Relaxed structures from a DFT study of a vacancy of Zn in InGaZnO4 (P2/m)

They can include metastable forms and reference structures, such as a clean host or a free molecule. Learned potentials proposed many of the starting structures, and made any amorphous part.

A periodic cell (Ga24In24O96Zn23, charge -2), relaxed in HSE06:
167
Lattice="-6.6269 -7.6318 8.5523 -6.6422 7.5823 -8.6074 -3.3892 -9.5682 -8.6349" pbc="T T T"
O -9.936 -1.929 -14.743
O -13.358 -5.812 -12.83
O -6.696 -5.788 -12.805
O -8.305 -2.951 -12.823
O -11.681 -2.935 -12.752
O -9.999 -5.792 -12.696
O -8.311 2.826 -12.667
In -9.999 -1.967 -11.86
In -11.678 -4.828 -11.745
In -8.353 -4.819 -11.717
In -6.693 -1.973 -11.703
In -8.347 0.894 -11.701
O -11.701 -6.742 -10.71
O -6.709 -3.884 -10.674
O -8.381 -1.037 -10.72
O -8.362 -6.723 -10.576
O -10.01 -3.858 -10.614
Zn -5.021 -6.761 -8.685
Zn -11.675 -6.734 -8.722
Ga -10.016 -3.87 -8.685
Zn -6.686 -3.866 -8.695
Zn -8.346 -1.016 -8.746
Ga -13.362 -9.612 -8.645
Ga -15.006 -6.768 -8.64
Ga -8.368 -6.732 -8.633
Ga -5.034 -1.011 -8.599
Ga -6.69 1.852 -8.601
O -13.377 -7.724 -8.453
O -6.772 -7.709 -8.423
O -8.416 -4.845 -8.435
O -10.053 -2 -8.425
O -6.73 3.727 -8.399
O -9.967 -7.652 -8.334
O -11.598 -4.794 -8.338
O -4.991 -4.78 -8.286
O -6.642 -1.922 -8.299
O -8.282 0.909 -8.308
O -8.398 -6.728 -6.462
O -11.687 -1.035 -6.47
O -13.331 -9.592 -6.431
O -6.774 -9.571 -6.411
O -14.969 -6.754 -6.434
O -11.579 -6.681 -6.366
O -10.034 -3.879 -6.445
O -3.405 -3.867 -6.429
O -13.232 -3.842 -6.381
O -5.052 -1.021 -6.436
O -6.704 1.824 -6.449
O -8.343 4.656 -6.395
Ga -14.972 -10.531 -6.308
O -9.953 -9.538 -6.345
O -4.997 -6.66 -6.284
O -6.622 -3.813 -6.335
O -8.268 -0.969 -6.324
O -9.912 1.876 -6.346
O -4.932 4.739 -6.273
Ga -8.342 -10.518 -6.159
Zn -4.997 -10.493 -6.243
Ga -9.983 -7.663 -6.151
Ga -3.339 -7.648 -6.248
Ga -11.623 -4.805 -6.161
Zn -11.666 -10.542 -6.096
Zn -13.295 -7.678 -6.084
Zn -6.69 -7.653 -6.067
Zn -8.338 -4.799 -6.065
Ga -5.008 -4.795 -6.138
Zn -9.991 -1.949 -6.06
Ga -6.658 -1.935 -6.136
Ga -8.304 0.91 -6.138
Zn -4.996 0.92 -6.051
Zn -6.639 3.769 -6.052
Zn -3.337 -1.932 -6.032
O -8.368 -10.545 -4.209
O -9.993 -7.671 -4.206
O -3.362 -7.591 -4.212
O -11.642 -4.824 -4.216
O -5.017 -4.766 -4.185
O -13.298 -1.996 -4.233
O -6.661 -1.937 -4.19
O -8.301 0.917 -4.196
O -9.994 -13.412 -4.095
O -11.621 -10.545 -4.102
O -13.266 -7.665 -4.094
O -6.674 -7.633 -4.073
O -8.307 -4.787 -4.074
O -9.972 -1.925 -4.069
O -3.306 -1.9 -4.05
O -11.575 0.929 -4.087
O -4.974 0.942 -4.07
In -11.664 -12.46 -3.11
In -8.353 -12.445 -3.096
In -9.996 -9.587 -3.092
In -6.674 -9.573 -3.124
In -11.646 -6.724 -3.085
In -8.33 -6.71 -3.071
In -5.004 -6.697 -3.101
In -13.299 -3.868 -3.102
In -9.985 -3.849 -3.086
In -6.661 -3.839 -3.062
In -3.342 -3.824 -3.06
In -8.318 -0.985 -3.077
In -4.989 -0.973 -3.064
In -9.957 1.866 -3.068
In -6.641 1.88 -3.06
In -3.322 1.886 -3.055
In -11.654 -0.985 -3.03
In -1.657 -0.955 -2.996
O -11.71 -14.363 -2.115
O -6.703 -11.486 -2.107
O -8.351 -8.64 -2.092
O -10.004 -5.773 -2.084
O -3.37 -5.742 -2.068
O -11.655 -2.939 -2.09
O -5.019 -2.884 -2.058
O -6.668 -0.038 -2.073
O -8.343 -14.329 -1.976
O -10.001 -11.496 -1.974
O -11.649 -8.64 -1.984
O -5 -8.615 -2.001
O -13.305 -5.778 -1.988
O -6.658 -5.745 -1.959
O -8.313 -2.889 -1.957
O -9.94 -0.034 -1.955
O -1.688 -2.889 -1.934
O -3.354 -0.007 -1.939
Zn -6.671 -11.469 -0.121
Zn -8.325 -8.623 -0.104
Ga -5.019 -8.615 -0.066
Zn -9.981 -5.752 -0.095
Zn -3.345 -5.743 -0.086
Zn -11.657 -2.861 -0.106
Zn -4.986 -2.872 -0.065
Zn -6.641 -0.021 -0.083
Ga -10.009 -11.506 -0.031
Ga -6.671 -5.755 -0.014
Ga -8.327 -2.892 -0.007
Ga -1.699 -2.863 0.01
Ga -3.332 -0.03 0.007
O -11.701 -6.76 0.15
O -8.38 -12.444 0.168
O -10.05 -9.614 0.159
O -5.063 -6.739 0.166
O -6.712 -3.872 0.18
O -8.336 -1.013 0.193
O -6.61 -9.532 0.263
O -8.271 -6.681 0.268
O -9.922 -3.821 0.283
O -3.296 -3.821 0.321
O -1.852 -1.063 0.289
O -4.955 -0.936 0.325
O -9.956 -15.136 0.351
O -11.455 -1.02 0.372
O -6.691 -5.772 2.128
O -8.335 -2.918 2.15
O -8.248 -8.575 2.217
O -9.907 -5.722 2.218
O -4.923 -2.84 2.274
Ga -9.948 -3.833 2.434
Zn -8.313 -12.416 2.503
Ga -6.633 -9.546 2.454
Ga -8.293 -6.692 2.451
Ga -3.304 -3.817 2.467
Zn -4.986 -6.692 2.553
Zn -6.634 -3.839 2.558
O -8.328 -6.684 4.368
In -6.629 -5.766 5.582
O -6.668 -7.656 6.454
